Relaxed surfaces of Ag2HgF5 (C2/c)

Miller indices refer to the conventional cell with roughly a = 15.3 Å, b = 5.6 Å, c = 6.0 Å, beta = 92.9°. A slab's termination, or an adsorbate's site, needn't be the most stable one. Unless it was free, the lattice is the bulk crystal's, which may come from another functional.

A (31-1) slab (32 Ag, 80 F and 16 Hg atoms), relaxed in r2SCAN:
128
Lattice="9.6719 0 0 3.7574 15.8088 0 0 0 26.8356" pbc="T T F"
F 5.898 2.858 7.649
F 7.777 10.762 7.649
F 6.227 6.884 7.739
F 8.106 14.789 7.739
F 2.447 2.171 7.81
F 4.326 10.076 7.81
F 8.242 0.448 8.115
F 10.121 8.353 8.115
Ag 7.787 2.572 8.467
Ag 8.601 6.693 8.486
Ag 9.665 10.477 8.467
Ag 10.479 14.598 8.486
Hg 5.264 5.285 8.578
Hg 7.143 13.189 8.578
Hg 4.161 1.468 8.675
F 7.76 4.666 8.718
F 2.719 6.155 8.654
Hg 6.04 9.373 8.674
F 9.639 12.571 8.718
F 4.598 14.059 8.654
Ag 0.597 0.344 8.927
Ag 1.716 4.184 8.943
Ag 2.476 8.249 8.927
Ag 3.595 12.088 8.943
F 9.821 2.51 9.232
F 11.7 10.414 9.232
F 4.165 3.869 9.593
F 6.043 11.774 9.592
F 5.824 0.703 9.652
F 7.703 8.607 9.651
F 2.353 0.39 10.115
F 4.231 8.295 10.114
F 9.765 5.811 10.3
F 11.644 13.716 10.3
F 6.075 5.843 10.829
F 7.954 13.747 10.829
F 7.68 2.711 10.972
F 9.559 10.615 10.972
F 9.245 0.257 11.487
F 2.171 3.921 11.505
F 11.123 8.161 11.487
F 4.05 11.826 11.505
Ag 0.596 2.243 11.621
Ag 1.746 6.063 11.587
Ag 2.474 10.148 11.621
Ag 3.624 13.968 11.587
Hg 7.807 5.027 11.672
Hg 9.686 12.932 11.671
Hg 6.847 1.05 11.894
Hg 8.726 8.954 11.894
Ag 5.279 7.791 12.039
Ag 7.157 15.696 12.039
F 4.454 1.83 12.075
Ag 4.273 3.957 12.14
F 6.332 9.734 12.075
Ag 6.152 11.861 12.14
F 3.767 6.105 12.454
F 5.646 14.009 12.454
F 7.927 7.235 12.746
F 9.806 15.139 12.746
F 9.418 4.246 12.769
F 11.297 12.151 12.769
F 6.08 4.074 13.237
F 7.958 11.978 13.237
F 1.499 1.622 13.598
F 3.377 9.526 13.598
F 7.832 1.449 14.067
F 1.53 6.365 14.089
F 9.71 9.353 14.067
F 3.408 14.269 14.089
F 5.69 7.495 14.382
F 7.568 15.399 14.382
Ag 3.305 1.739 14.696
Ag 5.184 9.643 14.696
F 3.124 3.866 14.761
Ag 4.178 5.808 14.797
F 5.003 11.77 14.761
Ag 6.057 13.713 14.797
Hg 10.403 4.646 14.942
Hg 12.282 12.55 14.942
Hg 9.443 0.668 15.164
Ag 6.982 3.452 15.215
Ag 7.711 7.536 15.249
Hg 11.322 8.572 15.164
Ag 8.861 11.356 15.215
Ag 9.59 15.441 15.249
F 5.407 1.774 15.331
F 8.005 5.438 15.349
F 7.285 9.678 15.331
F 9.884 13.343 15.349
F 9.57 2.985 15.863
F 11.449 10.889 15.863
F 3.382 7.757 16.006
F 5.26 15.661 16.006
F 9.364 7.788 16.535
F 11.242 15.693 16.535
F 5.226 5.305 16.721
F 7.104 13.209 16.721
F 3.413 1.826 17.243
F 1.754 4.992 17.184
F 5.292 9.73 17.243
F 3.633 12.896 17.184
F 7.429 3.185 17.604
F 9.307 11.09 17.603
Ag 5.862 1.512 17.893
Ag 6.981 5.351 17.909
Ag 7.741 9.416 17.893
Ag 8.86 13.255 17.909
F 9.49 1.029 18.117
F 11.368 8.933 18.117
Hg 3.417 4.227 18.161
F 6.738 7.445 18.181
Hg 5.296 12.131 18.161
F 8.617 15.349 18.181
Hg 2.314 0.41 18.258
Hg 4.193 8.315 18.258
Ag 12.407 14.811 18.35
Ag 9.464 3.123 18.369
Ag 10.528 6.906 18.35
Ag 11.342 11.027 18.369
F 9.008 5.247 18.721
F 10.887 13.151 18.72
F 5.131 3.524 19.026
F 7.01 11.428 19.026
F 3.23 6.715 19.097
F 5.108 14.62 19.097
F 1.68 2.837 19.187
F 3.558 10.742 19.186

A (510) slab (16 Ag, 40 F and 8 Hg atoms, net moment 0.2 μB), relaxed in r2SCAN with the first 24 atoms held:
64
Lattice="5.918 0 0 -0.23 15.7194 0 0 0 26.018" pbc="T T F"
F 3.669 15.571 10.83
F 1.249 5.603 10.955
Ag 0.017 7.532 11.145
F 1.804 8.768 11.055
F 0.71 15.149 11.051
Ag 2.482 1.613 11.847
Hg 5.573 11.26 12.112
Ag 2.976 5.186 12.378
Ag 5.211 14.987 13.079
F 4.518 7.37 13.173
F 3.424 13.751 13.169
F 4.209 1.196 13.27
F 4.762 4.411 13.344
F 1.559 6.948 13.395
Hg 2.614 8.796 13.407
F 3.669 10.643 13.419
F 1.249 0.676 13.544
F 0.466 13.18 13.47
F 1.804 3.84 13.644
F 0.71 10.221 13.64
Ag 0.017 2.605 13.734
Ag 2.252 12.405 14.436
Hg 5.573 6.332 14.701
Ag 2.976 0.259 14.967
Ag 3.062 15.203 7.843
F 1.675 1.131 7.932
F 4.591 1.375 7.983
F 4.445 10.863 8.065
F 3.847 7.954 8.208
Ag 5.546 9.07 8.182
F 1.227 10.428 8.35
F 4.934 14.144 8.275
Hg 2.655 2.862 8.426
F 0.802 7.412 8.437
F 3.513 4.666 8.46
Ag 0.107 12.335 8.515
F 1.808 13.588 8.557
Ag 2.562 6.707 9.377
Hg 5.796 0.464 9.516
Ag 2.983 10.154 9.725
F 0.971 2.465 10.377
F 3.868 2.768 10.591
Ag 5.481 4.192 10.561
F 4.5 12.27 10.57
F 4.248 6.116 10.705
F 4.73 9.34 10.8
F 1.556 11.835 10.82
Hg 2.616 13.688 10.9
F 3.489 8.906 15.725
Ag 5.175 10.182 15.699
Hg 2.762 3.858 15.843
F 4.065 12.086 15.784
F 0.348 8.365 15.914
F 1.684 2.121 15.969
F 4.699 2.283 15.995
F 4.436 15.131 16.002
F 0.863 11.646 16.079
Ag 5.661 13.458 16.073
F 1.337 14.759 16.077
F 0.875 5.4 16.209
F 3.82 5.59 16.206
Ag 2.213 7.283 16.401
Hg 5.728 1.221 17.385
F 0.69 0.351 18.884

A (510) slab (24 Ag, 60 F and 12 Hg atoms, net moment 0.1 μB), relaxed in r2SCAN with the first 26 atoms held:
96
Lattice="5.918 0 0 -0.23 15.7194 0 0 0 31.1958" pbc="T T F"
Hg 2.614 8.796 13.407
F 3.669 10.643 13.419
F 1.249 0.676 13.544
F 0.466 13.18 13.47
F 1.804 3.84 13.644
F 0.71 10.221 13.64
Ag 0.017 2.605 13.734
Ag 2.252 12.405 14.436
Hg 5.573 6.332 14.701
Ag 2.976 0.259 14.967
Ag 5.211 10.059 15.668
F 4.518 2.442 15.762
F 3.424 8.823 15.758
F 3.979 11.988 15.859
F 4.532 15.202 15.933
F 1.559 2.02 15.984
Hg 2.614 3.868 15.996
F 3.669 5.715 16.008
F 0.466 8.253 16.059
F 1.019 11.467 16.132
F 0.71 5.293 16.229
F 1.574 14.632 16.233
Ag 5.705 13.396 16.323
Ag 2.252 7.477 17.025
Hg 5.573 1.404 17.29
Ag 2.746 11.05 17.556
Ag 2.974 15.319 7.838
F 1.649 1.294 7.881
F 4.588 1.435 7.945
F 4.412 10.883 8.102
F 3.928 7.941 8.195
Ag 5.604 9.12 8.209
F 4.789 14.183 8.239
F 0.948 7.513 8.433
F 1.232 10.556 8.378
Hg 2.69 2.967 8.462
F 3.705 4.695 8.478
Ag 0.026 12.423 8.516
F 1.668 13.749 8.548
Ag 2.664 6.745 9.354
Hg 5.777 0.538 9.46
Ag 2.975 10.196 9.701
F 0.999 2.543 10.353
Ag 5.511 4.255 10.507
F 3.9 2.829 10.624
F 1.368 5.561 10.639
F 4.486 12.326 10.592
F 3.544 15.599 10.649
F 4.291 6.171 10.72
F 4.708 9.41 10.746
F 1.538 11.893 10.844
Hg 2.562 13.733 10.889
F 0.675 15.32 11.017
F 1.821 8.921 11.059
Ag 0.07 7.605 11.236
Ag 2.489 1.647 11.844
Hg 5.548 11.26 12.112
Ag 2.982 5.213 12.385
Ag 5.227 14.988 13.113
F 4.494 7.387 13.204
F 3.411 13.799 13.166
F 4.248 1.181 13.267
F 4.838 4.432 13.306
F 1.503 6.952 13.261
Ag 5.187 5.096 18.202
F 3.46 3.758 18.347
F 4.314 13.088 18.371
F 3.671 0.745 18.59
F 0.546 3.299 18.646
F 3.88 7.055 18.587
Hg 2.409 14.643 18.559
F 0.923 6.615 18.669
F 1.407 12.794 18.749
F 0.735 0.369 18.796
F 1.378 9.779 18.763
Ag 5.579 8.464 18.989
F 4.207 10.217 19.088
Ag 2.278 2.527 19.7
Hg 5.302 12.276 20.04
Ag 2.539 6.087 20.127
F 3.592 14.428 20.835
Ag 5.297 0.245 20.894
Hg 2.549 9.724 20.859
F 4.016 2.08 21.018
F 1.305 8.05 21.068
F 0.469 14.302 21.149
Ag 5.495 3.58 21.232
F 1.077 4.98 21.218
F 4.166 5.164 21.173
F 4.314 8.036 21.239
F 0.842 1.867 21.271
F 0.661 11.285 21.437
F 3.648 11.381 21.634
Ag 2.126 13.017 21.589
Hg 5.443 6.992 22.547
F 0.478 6.093 23.98

A (100) slab (16 Ag, 40 F and 8 Hg atoms), relaxed in r2SCAN with the first 24 atoms held:
64
Lattice="5.918 0 0 0 11.133 0 0 0 27.7968" pbc="T T F"
F 1.249 2.489 11.725
F 4.209 3.077 11.725
F 1.249 8.055 11.725
F 4.209 8.644 11.725
Ag 2.976 1.458 12.791
Ag 0.017 4.108 12.791
Ag 2.976 7.024 12.791
Ag 0.017 9.674 12.791
F 4.762 0.322 13.286
F 1.804 5.244 13.286
F 4.762 5.888 13.286
F 1.804 10.81 13.286
F 1.559 2.545 14.511
F 4.518 3.021 14.511
F 1.559 8.111 14.511
F 4.518 8.587 14.511
Hg 5.573 1.391 15.381
Hg 2.614 4.174 15.381
Hg 5.573 6.958 15.381
Hg 2.614 9.741 15.381
F 3.669 0.237 16.25
F 0.71 5.328 16.251
F 3.669 5.804 16.25
F 0.71 10.894 16.251
F 4.839 0.388 7.294
F 1.88 5.179 7.295
F 4.839 5.955 7.294
F 1.88 10.745 7.295
Hg 2.688 1.238 8.134
Hg 5.647 4.329 8.134
Hg 2.688 6.804 8.134
Hg 5.647 9.896 8.134
F 0.672 2.689 8.886
F 3.631 2.878 8.885
F 0.672 8.255 8.886
F 3.631 8.445 8.885
F 3.769 0.207 10.191
F 0.809 5.36 10.191
F 3.769 5.774 10.191
F 0.809 10.927 10.191
Ag 5.444 1.466 10.686
Ag 2.485 4.101 10.685
Ag 5.444 7.032 10.686
Ag 2.485 9.667 10.685
F 0.361 2.425 17.454
F 3.32 3.141 17.453
F 0.361 7.992 17.454
F 3.32 8.708 17.453
Ag 2.192 1.279 17.905
Ag 5.15 4.286 17.906
Ag 2.192 6.845 17.905
Ag 5.15 9.852 17.906
F 0.879 5.302 19.25
F 0.879 10.869 19.25
F 3.84 0.261 19.25
F 3.84 5.828 19.25
Ag 5.562 1.438 19.875
Ag 2.602 4.127 19.875
Ag 5.562 7.004 19.875
Ag 2.602 9.694 19.875
F 1.395 2.48 20.312
F 4.354 3.084 20.311
F 1.395 8.046 20.312
F 4.354 8.65 20.311

A (312) slab (24 Ag, 60 F and 12 Hg atoms, net moment 0.4 μB), relaxed in r2SCAN with the first 45 atoms held:
96
Lattice="9.9494 0 0 3.1785 10.6359 0 0 0 29.0989" pbc="T T F"
F 8.441 8.884 11.643
F 5.296 1.462 11.709
Ag 10.027 7.377 11.712
Hg 8.66 3.865 11.829
F 5.314 4.725 11.752
Ag 7.294 0.353 11.946
F 2.057 3.006 11.906
F 2.075 6.269 11.949
F 12.058 9.482 12.015
F 8.192 5.86 12.401
F 1.761 0.128 12.596
Ag 7.382 10.393 12.795
Hg 6.053 6.765 12.967
Ag 4.724 3.137 13.138
F 7.167 2.767 13.338
F 3.915 7.671 13.533
F 9.998 4.048 13.919
Ag 1.634 2.542 13.988
F 10.032 7.262 13.985
F 10.049 10.525 14.028
Hg 3.446 9.665 14.105
F 3.632 1.433 14.225
Ag 2.08 6.153 14.222
F 6.793 8.806 14.182
F 3.666 4.647 14.291
F 9.749 1.024 14.677
F 6.496 5.928 14.872
Ag 8.939 5.558 15.071
Hg 7.61 1.93 15.243
Ag 9.46 8.938 15.414
F 11.903 8.567 15.614
F 5.472 2.835 15.809
F 4.784 9.849 16.194
F 1.639 2.426 16.26
F 11.606 5.689 16.304
Ag 6.37 8.342 16.264
Hg 5.003 4.83 16.381
Ag 3.637 1.318 16.498
F 8.35 3.97 16.458
F 8.367 7.233 16.501
F 8.401 10.447 16.567
F 4.535 6.825 16.953
F 8.053 1.093 17.148
Ag 0.547 0.722 17.347
Hg 2.396 7.73 17.519
F 9.153 4.215 7.373
Hg 9.259 5.928 8.4
F 6.938 6.955 8.538
F 0.77 1.656 8.785
Ag 8.8 2.585 8.977
F 3.805 3.317 9.343
F 9.573 7.659 9.383
Ag 5.431 2.005 9.461
F 7.208 3.956 9.48
F 3.493 6.24 9.528
Hg 6.889 8.789 9.489
Ag 5.543 5.335 9.584
F 7.304 0.997 9.72
F 4.322 9.353 9.766
F 3.726 0.152 9.89
F 10.143 4.741 10.267
Hg 1.376 0.879 10.635
Ag 2.575 4.561 10.552
Ag 3.185 7.952 10.889
F 5.688 7.435 11.011
F 9.245 1.852 11.466
Ag 10.993 4.156 17.638
F 3.455 3.866 18.017
F 10.251 8.717 18.054
F 6.439 7.979 18.5
Hg 6.46 0.032 18.609
F 10.055 2.464 18.625
Ag 8.007 3.622 18.608
F 6.222 4.981 18.561
F 3.524 0.835 18.67
F 3.011 9.879 18.7
Ag 8.573 7.155 18.917
F 6.16 2.085 19.027
F 10.18 5.615 19.07
F 2.921 7.034 19.442
Ag 5.38 6.566 19.686
Hg 4.077 2.962 19.856
F 8.313 9.291 20.057
Ag 6.329 10.016 20.215
F 1.706 3.537 20.722
F 1.472 0.451 20.8
F 8.317 3.146 20.77
F 4.298 5.096 20.79
Ag 2.924 9.043 20.801
Ag 9.967 1.907 20.899
F 5.245 8.287 20.971
Hg 1.791 5.571 21.059
Ag 6.604 1.002 21.389
F 4.512 1.516 21.376
F 8.626 0.335 21.566
F 11.644 7.396 21.914

A (311) slab (32 Ag, 80 F and 16 Hg atoms), relaxed in r2SCAN with the first 52 atoms held:
128
Lattice="11.1007 0 0 -2.9715 14.0696 0 0 0 26.0319" pbc="T T F"
F 3.893 3.57 10.765
F 7.957 10.605 10.765
F 8.471 0.921 11.262
F 1.435 7.956 11.262
Ag 5.036 5.311 11.387
Ag -2 12.346 11.387
Ag 2.903 1.746 11.461
Hg 10.248 2.071 11.474
Ag 6.491 2.396 11.487
Hg 1.179 5.589 11.474
Ag 6.968 8.781 11.461
Hg 3.211 9.106 11.474
Ag -0.545 9.431 11.487
Hg 5.244 12.624 11.474
Ag 8.423 5.866 11.56
Ag 1.387 12.901 11.56
F 0.924 3.222 11.685
F 4.988 10.256 11.685
F 5.502 0.573 12.183
F -1.534 7.608 12.183
F 6.478 6.746 12.408
F -0.559 13.781 12.408
F 8.768 3.616 12.541
F 1.731 10.65 12.541
F 3.346 5.864 12.664
F 7.411 12.899 12.664
F 5.926 3.328 13.368
F -1.11 10.362 13.368
F 0.504 5.577 13.491
F 4.569 12.611 13.491
F 2.794 2.446 13.624
F 6.859 9.481 13.624
F -0.294 1.584 13.849
F 3.77 8.619 13.849
F 8.348 5.971 14.347
F 1.312 13.005 14.347
Ag 0.849 3.326 14.472
Ag 2.781 6.796 14.545
Ag 4.913 10.361 14.472
Ag 6.845 13.831 14.545
Hg 6.06 0.086 14.558
Ag 2.304 0.411 14.571
Hg 8.093 3.603 14.558
Ag 4.236 3.881 14.644
Hg -0.976 7.121 14.558
Ag 6.369 7.446 14.571
Hg 1.057 10.638 14.558
Ag 8.301 10.916 14.644
F 7.837 1.236 14.769
F 0.801 8.271 14.769
F 5.379 5.622 15.267
F -1.657 12.657 15.267
F 3.076 6.854 7.517
F 7.141 13.889 7.517
F 4.79 2.975 7.566
F 8.854 10.009 7.566
F -0.084 6.472 7.668
F 3.981 13.507 7.668
F 1.354 2.774 7.834
F 5.419 9.809 7.834
F 8.45 5.336 7.995
F 1.414 12.371 7.995
Ag 6.837 3.894 8.235
Ag -0.199 10.929 8.235
Hg 1.027 0.755 8.341
Hg 5.092 7.79 8.341
Ag 8.477 0.732 8.44
Hg 3.36 4.194 8.406
Ag -0.431 4.278 8.365
Ag 1.441 7.767 8.44
Hg 7.424 11.228 8.406
Ag 3.634 11.313 8.365
Ag 5.144 0.216 8.539
Ag 9.209 7.251 8.539
F 5.315 5.676 8.574
F -1.721 12.711 8.574
F 9.791 2.303 8.962
F 2.754 9.338 8.962
F 6.691 1.703 9.259
F -0.345 8.738 9.259
F 1.833 5.269 9.373
F 5.897 12.303 9.373
F 3.372 0.899 9.46
F 7.436 7.934 9.46
F -0.907 5.363 10.408
F 3.157 12.397 10.408
F 0.602 0.539 10.588
F 6.955 4.451 10.65
F 4.666 7.573 10.588
F -0.081 11.486 10.65
F 4.605 1.619 15.444
F 2.317 4.741 15.382
F 8.67 8.653 15.444
F 6.381 11.776 15.382
F 10.179 3.83 15.624
F 3.143 10.864 15.624
F 1.836 1.258 16.572
F 5.9 8.293 16.572
F 7.439 3.924 16.659
F 0.403 10.958 16.659
F 9.617 0.454 16.773
F 2.581 7.489 16.773
F -0.519 6.889 17.07
F 3.546 13.924 17.07
Ag 0.063 1.941 17.493
F 3.957 3.516 17.457
Ag 4.127 8.976 17.493
F 8.022 10.551 17.457
Ag 7.831 1.425 17.592
Hg 5.912 4.998 17.626
Ag 0.795 8.46 17.592
Hg -1.124 12.033 17.626
Hg 4.18 1.402 17.691
Ag 9.703 4.914 17.667
Hg 8.244 8.437 17.691
Ag 2.666 11.949 17.667
Ag 2.435 5.298 17.797
Ag 6.499 12.333 17.797
F 0.822 3.856 18.037
F 4.886 10.891 18.037
F 7.918 6.418 18.198
F 0.882 13.453 18.198
F 9.356 2.72 18.364
F 2.32 9.755 18.364
F 6.195 2.338 18.515
F 4.482 6.217 18.466
F -0.841 9.373 18.515
F -2.554 13.252 18.466

A (710) slab (24 Ag, 60 F and 12 Hg atoms, net moment 0.7 μB), relaxed in r2SCAN with the first 42 atoms held:
96
Lattice="5.918 0 0 0.2301 20.8097 0 0 0 28.1169" pbc="T T F"
F 1.249 20.608 11.604
Hg 2.614 10.479 11.708
F 3.979 0.35 11.811
F 1.804 17.428 12.078
Ag 5.211 4.42 12.2
Ag 2.976 19.269 12.24
F 1.559 14.47 12.276
F 4.762 18.031 12.304
F 4.518 14.916 12.443
Hg 5.573 13.085 12.685
F 0.71 11.253 12.927
Ag 2.252 6.901 13.131
F 0.466 8.138 13.067
F 3.669 11.699 13.094
Ag 5.705 0.94 13.171
F 3.424 8.742 13.293
F 1.019 5.01 13.56
Hg 2.614 15.691 13.663
F 3.979 5.561 13.766
F 1.574 1.83 14.033
Ag 2.746 3.671 14.196
Ag 5.211 9.632 14.155
F 1.559 19.682 14.232
F 4.532 2.433 14.259
F 4.518 20.128 14.399
Hg 5.573 18.297 14.641
F 0.71 16.465 14.883
F 0.466 13.35 15.022
Ag 5.705 6.152 15.127
Ag 2.252 12.113 15.086
F 3.669 16.911 15.05
F 3.424 13.954 15.249
F 1.019 10.222 15.516
Hg 2.384 0.093 15.619
F 3.979 10.773 15.722
F 1.574 7.041 15.989
Ag 5.211 14.843 16.111
F 1.329 4.084 16.187
F 4.532 7.645 16.215
Ag 2.746 8.882 16.151
F 4.288 4.53 16.355
Hg 5.343 2.699 16.597
F 0.876 13.314 7.341
Ag 2.574 12.173 7.524
F 3.784 13.832 7.606
F 1.434 10.366 7.664
F 4.165 10.817 7.924
Ag 5.984 6.028 7.965
F 4.384 4.387 8.226
F 1.944 7.113 8.227
F 1.37 4.155 8.266
Ag 3.022 8.943 8.27
F 4.745 7.734 8.432
Ag 5.549 14.638 8.426
Hg 5.365 2.738 8.947
Ag 5.937 11.284 9.15
F 0.31 0.961 9.231
F 1.38 15.491 9.442
Ag 2.565 17.293 9.45
F 0.808 18.371 9.435
F 4.269 16 9.617
F 3.732 19.002 9.587
Hg 2.545 5.178 9.723
F 1.754 12.146 10.106
F 1.571 9.241 10.325
F 4.837 12.756 10.345
Ag 3.001 14.018 10.366
Ag 5.494 19.841 10.375
F 4.538 9.761 10.523
F 3.734 3.341 10.845
Hg 5.52 7.925 10.803
F 0.632 6.078 10.866
F 0.727 3.197 11.043
F 3.663 6.321 11.102
Ag 2.273 1.695 11.245
Ag 5.933 16.465 11.221
F 0.525 18.46 16.947
F 0.559 0.996 17.046
F 3.536 1.21 17.051
Ag 5.644 11.333 17.078
Ag 2.208 17.191 17.095
F 3.296 19.03 17.074
F 1.085 15.321 17.424
Ag 5.155 20.15 17.442
Hg 2.346 5.371 17.527
F 3.789 15.753 17.641
Ag 2.653 13.959 17.864
F 1.413 12.297 17.974
F 4.235 12.658 18.012
F 1.558 9.365 18.3
Hg 5.393 7.663 18.504
F 4.601 9.532 18.49
F 0.221 5.798 18.615
F 3.224 6.559 18.923
Hg 2.518 10.593 19.564
F 3.334 11.724 20.912

A (710) slab (40 Ag, 100 F and 20 Hg atoms, net moment 0.9 μB), relaxed in r2SCAN with the first 42 atoms held:
160
Lattice="5.918 0 0 0.2301 20.8097 0 0 0 35.9393" pbc="T T F"
F 1.019 10.222 15.516
Hg 2.384 0.093 15.619
F 3.979 10.773 15.722
F 1.574 7.041 15.989
Ag 5.211 14.843 16.111
F 1.329 4.084 16.187
F 4.532 7.645 16.215
Ag 2.746 8.882 16.151
F 4.288 4.53 16.355
Hg 5.343 2.699 16.597
F 0.48 0.867 16.838
F 3.439 1.313 17.006
Ag 2.252 17.324 17.042
F 0.466 18.562 16.978
Ag 5.705 11.363 17.082
F 3.424 19.165 17.204
F 1.019 15.434 17.471
Hg 2.384 5.304 17.574
F 3.979 15.985 17.678
F 1.574 12.253 17.944
F 1.329 9.296 18.143
Ag 2.746 14.094 18.107
Ag 5.211 20.055 18.066
F 4.532 12.857 18.171
F 4.288 9.742 18.31
Hg 5.343 7.91 18.552
F 0.48 6.079 18.794
F 0.236 2.964 18.934
Ag 2.022 1.726 18.997
F 3.439 6.525 18.961
Ag 5.705 16.575 19.038
F 3.194 3.567 19.16
F 1.019 20.646 19.427
Hg 2.384 10.516 19.53
F 3.749 0.387 19.633
F 1.574 17.465 19.9
Ag 4.981 4.457 20.022
F 1.329 14.508 20.099
F 4.532 18.069 20.126
Ag 2.746 19.306 20.063
F 4.288 14.953 20.266
Hg 5.343 13.122 20.508
F 0.903 13.28 7.319
Ag 2.586 12.123 7.513
F 1.424 10.348 7.634
F 3.823 13.76 7.608
F 4.163 10.77 7.861
Ag 5.957 6.017 8.108
F 1.313 4.156 8.213
F 4.361 4.346 8.3
F 1.954 7.041 8.286
Ag 2.994 8.9 8.318
Ag 5.581 14.571 8.425
F 4.74 7.712 8.521
Hg 5.38 2.699 8.977
Ag 5.904 11.231 9.13
F 0.391 0.958 9.288
F 1.381 15.473 9.392
Ag 2.643 17.22 9.506
F 0.913 18.364 9.533
F 4.346 15.919 9.596
F 3.88 18.881 9.698
Hg 2.487 5.07 9.783
F 1.727 12.107 10.061
F 1.378 9.251 10.275
F 4.831 12.734 10.324
F 4.363 9.781 10.441
Ag 2.957 13.969 10.396
Ag 5.613 19.797 10.435
F 0.896 3.3 10.949
F 3.8 3.311 10.895
Hg 5.391 7.971 10.949
F 0.72 6.195 10.959
F 3.741 6.228 11.076
Ag 2.322 1.67 11.244
Ag 5.958 16.442 11.29
F 4.068 0.319 11.56
Hg 2.486 10.427 11.7
F 1.379 20.541 11.657
F 1.93 17.341 12.138
Ag 5.313 4.446 12.154
F 1.372 14.481 12.159
F 4.316 14.906 12.313
Ag 3.05 19.232 12.329
F 4.842 18.027 12.435
Hg 5.474 13.08 12.679
F 3.643 8.64 12.986
F 0.729 11.277 12.963
Ag 2.322 6.883 13.059
F 0.62 8.235 13.067
F 3.665 11.644 13.058
Ag 5.735 0.87 13.244
F 1.102 5.026 13.59
Hg 2.546 15.628 13.686
F 4.004 5.531 13.772
F 1.707 1.828 13.958
Ag 5.226 9.638 14.149
F 4.592 2.504 14.224
Ag 2.795 3.686 14.192
F 1.474 19.664 14.291
F 4.425 20.165 14.3
Hg 5.526 18.296 14.73
F 0.485 13.415 14.932
F 0.772 16.442 14.904
Ag 2.246 12.112 15.045
Ag 5.719 6.142 15.129
F 3.463 13.954 15.128
F 3.721 16.899 15.075
F 0.536 11.334 20.828
Ag 1.975 6.903 20.949
F 0.23 8.145 20.886
F 3.502 11.667 20.942
Ag 5.468 1.009 21.001
F 3.132 8.726 21.082
F 0.738 5.072 21.43
F 3.638 5.525 21.533
Hg 2.368 15.65 21.531
Ag 4.943 9.687 21.91
F 4.104 2.372 22.096
Ag 2.395 3.693 22.079
F 1.346 19.899 22.057
F 4.331 20.185 22.319
F 1.009 1.989 22.413
Hg 5.359 18.366 22.46
F 0.453 13.719 22.758
F 0.56 16.646 22.783
F 3.528 16.829 22.838
Ag 2.054 12.191 22.859
Ag 5.263 6.191 23
F 3.453 13.938 23.051
F 0.681 10.33 23.446
Hg 2.122 0.067 23.614
F 3.595 10.587 23.599
Ag 2.256 8.917 23.958
Ag 5.105 14.898 24.033
F 1.137 4.4 24.145
F 3.967 4.395 24.141
F 0.849 7.346 24.114
F 3.76 7.436 24.12
Hg 5.272 2.759 24.178
F 0.81 18.937 24.704
F 3.409 1.152 24.906
Ag 5.255 11.336 24.926
Ag 2.21 17.316 24.895
F 3.624 18.926 24.854
F 0.479 1.219 25.111
Ag 5.175 20.347 25.194
F 0.894 15.526 25.295
Hg 2.162 5.602 25.467
F 3.649 15.687 25.478
F 0.962 12.482 25.722
Ag 2.336 14.022 25.664
F 3.796 12.594 25.83
F 1.186 9.545 26.185
Hg 5.099 7.746 26.31
F 4.214 9.57 26.27
F 5.864 5.903 26.498
F 2.953 6.717 26.939
Hg 2.194 10.79 27.382
F 3.034 11.967 28.674
